Relaxed surfaces of Zr5Sc4S9 (P-6m2)

Miller indices refer to the conventional cell with roughly a = 3.5 Å, c = 30.1 Å. A slab's termination, or an adsorbate's site, needn't be the most stable one. Unless it was free, the lattice is the bulk crystal's, which may come from another functional.

A (10-10) slab (36 S, 16 Sc and 20 Zr atoms), relaxed in r2SCAN+rVV10 with the first 36 atoms held:
72
Lattice="3.5132 0 0 0 29.7037 0 0 0 28.1843" pbc="T T F"
S 0 1.706 11.557
S 0 5.117 11.557
S 0 8.511 11.557
Sc 0 13.171 11.557
Sc 0 16.532 11.557
S 0 21.193 11.557
S 0 24.587 11.557
S 0 27.998 11.557
S 1.757 11.685 12.571
S 1.757 18.018 12.571
Zr 0 0 13.585
Zr 0 3.413 13.585
Zr 0 6.829 13.585
Sc 0 10.211 13.585
S 0 14.852 13.585
Sc 0 19.493 13.585
Zr 0 22.875 13.585
Zr 0 26.29 13.585
S 1.757 1.706 14.599
S 1.757 5.117 14.599
S 1.757 8.511 14.599
Sc 1.757 13.171 14.599
Sc 1.757 16.532 14.599
S 1.757 21.193 14.599
S 1.757 24.587 14.599
S 1.757 27.998 14.599
S 0 11.685 15.613
S 0 18.018 15.613
Zr 1.757 0 16.628
Zr 1.757 3.413 16.628
Zr 1.757 6.829 16.628
Sc 1.757 10.211 16.628
S 1.757 14.852 16.628
Sc 1.757 19.493 16.628
Zr 1.757 22.875 16.628
Zr 1.757 26.29 16.628
S 0 14.852 7.492
Sc 1.757 13.305 8.581
Sc 1.757 16.399 8.581
S 0 11.616 9.314
S 0 18.088 9.314
Sc 1.757 10.265 10.531
Sc 1.757 19.439 10.531
Zr 1.757 0 10.639
Zr 1.757 3.411 10.636
S 1.757 14.852 10.577
Zr 1.757 26.293 10.636
Zr 1.757 6.793 10.675
Zr 1.757 22.911 10.675
S 0 1.706 17.596
S 0 5.115 17.596
S 0 8.508 17.613
Sc 0 13.09 17.622
Sc 0 16.614 17.622
S 0 21.196 17.613
S 0 24.589 17.596
S 0 27.998 17.596
S 1.757 11.76 18.875
S 1.757 17.943 18.875
Zr 0 0 19.59
Zr 0 3.408 19.589
Zr 0 6.807 19.61
Sc 0 10.064 19.587
Sc 0 19.64 19.587
Zr 0 22.897 19.61
Zr 0 26.296 19.589
S 1.757 1.705 20.559
S 1.757 5.11 20.57
S 1.757 8.516 20.632
S 1.757 21.188 20.632
S 1.757 24.594 20.57
S 1.757 27.999 20.559

A (10-11) slab (36 S, 16 Sc and 20 Zr atoms), relaxed in r2SCAN+rVV10 with the first 33 atoms held:
72
Lattice="3.5132 0 0 1.7566 29.8591 0 0 0 29.3162" pbc="T T F"
Sc 3.513 9.537 11.9
S 1.757 0.974 12.043
S 1.757 4.367 12.39
S 3.513 14.154 12.373
S 1.757 7.743 12.736
Sc 3.513 18.772 12.846
Sc 1.757 12.38 13.211
Zr 3.513 22.136 13.191
Zr 3.513 25.534 13.539
Sc 1.757 15.723 13.553
Zr 3.513 28.929 13.887
S 1.757 20.359 14.028
S 3.513 10.798 14.068
Zr 1.757 2.465 14.234
S 1.757 23.735 14.374
Zr 1.757 5.863 14.582
S 3.513 17.098 14.714
S 1.757 27.129 14.722
Sc 1.757 9.227 14.927
S 3.513 0.664 15.069
S 3.513 4.057 15.417
S 1.757 13.844 15.4
S 3.513 7.433 15.763
Sc 1.757 18.462 15.873
Sc 3.513 12.069 16.238
Zr 1.757 21.825 16.217
Sc 3.513 15.413 16.58
Zr 1.757 25.224 16.566
Zr 1.757 28.619 16.913
S 1.757 10.488 17.095
S 3.513 20.049 17.055
Zr 3.513 2.155 17.261
S 3.513 23.425 17.401
Sc 1.757 16.293 7.653
S 3.513 17.907 8.38
S 1.757 14.368 9.223
Sc 1.757 19.035 9.764
Sc 3.513 12.75 10.292
Sc 3.513 16.038 10.335
Zr 1.757 22.529 10.328
Zr 1.757 25.827 10.63
S 1.757 11.02 10.835
S 3.513 20.682 10.933
Zr 1.757 29.215 10.97
Zr 3.513 2.763 11.303
S 3.513 24.061 11.434
S 1.757 17.387 11.626
Zr 3.513 6.12 11.684
S 3.513 27.437 11.741
Zr 3.513 5.557 17.594
S 3.513 26.821 17.705
S 1.757 16.737 17.914
S 1.757 0.358 18.049
Sc 3.513 8.939 18.037
S 1.757 3.753 18.393
S 3.513 13.42 18.462
S 1.757 7.129 18.768
Sc 3.513 18.298 18.849
Sc 1.757 11.747 19.2
Zr 3.513 21.541 19.213
Zr 3.513 24.93 19.529
Zr 3.513 28.322 19.861
S 1.757 19.732 20.054
Zr 1.757 1.852 20.204
S 1.757 23.135 20.341
S 3.513 10.266 20.382
Zr 1.757 5.23 20.572
S 1.757 26.529 20.657
Sc 1.757 8.478 20.892
S 3.513 0.06 20.997
S 3.513 3.444 21.353
S 3.513 6.826 21.762

A (10-12) slab (36 S, 16 Sc and 20 Zr atoms), relaxed in r2SCAN+rVV10 with the first 31 atoms held:
72
Lattice="3.5132 0 0 0 30.3206 0 0 0 28.2934" pbc="T T F"
S 1.757 16.634 11.772
S 1.757 6.913 11.851
S 0 13.328 12.13
S 0 23.272 12.097
Zr 1.757 28.489 12.13
Zr 1.757 1.512 12.816
Sc 1.757 11.479 12.787
S 0 26.614 12.782
Sc 0 17.875 13.062
Zr 1.757 4.858 13.501
S 0 9.819 13.482
Sc 1.757 14.771 13.461
S 0 29.956 13.466
Zr 0 21.188 13.741
S 0 2.977 14.151
Sc 1.757 8.171 14.18
S 1.757 19.337 14.397
Zr 0 24.534 14.426
S 0 6.302 14.832
S 0 16.023 14.753
S 1.757 12.718 15.111
S 1.757 22.662 15.078
Zr 0 27.878 15.111
Zr 0 0.901 15.796
Sc 0 10.868 15.767
S 1.757 26.003 15.762
Sc 1.757 17.265 16.043
Sc 0 14.161 16.442
S 1.757 29.346 16.447
Zr 0 4.248 16.482
S 1.757 9.209 16.463
Sc 1.757 15.88 7.62
Zr 0 22.456 8.052
S 1.757 20.637 8.394
S 0 17.344 8.562
Zr 0 25.747 8.603
S 1.757 13.877 9.058
S 1.757 23.927 9.224
Zr 0 29.08 9.271
Sc 0 12.148 9.92
Sc 1.757 18.497 9.944
S 1.757 27.222 9.863
Zr 0 2.095 9.957
S 1.757 10.38 10.279
Sc 0 15.396 10.379
S 1.757 0.235 10.531
Zr 0 5.37 10.669
Zr 1.757 21.815 10.756
S 1.757 3.555 11.24
Sc 0 8.837 11.209
S 0 19.918 11.389
Zr 1.757 25.155 11.485
Zr 1.757 20.625 16.672
S 1.757 2.373 17.09
Sc 0 7.573 17.245
S 0 18.734 17.364
Zr 1.757 23.945 17.359
S 1.757 5.699 17.797
S 1.757 15.318 17.868
S 0 22.071 17.979
Zr 1.757 27.283 18.044
S 0 11.985 18.116
Zr 1.757 0.308 18.715
Sc 1.757 10.249 18.683
S 0 25.415 18.654
Sc 0 16.756 18.842
S 0 28.762 19.333
Zr 1.757 3.633 19.405
S 0 8.659 19.714
S 0 1.778 20.011
Sc 1.757 6.828 20.043
S 0 5.103 20.749
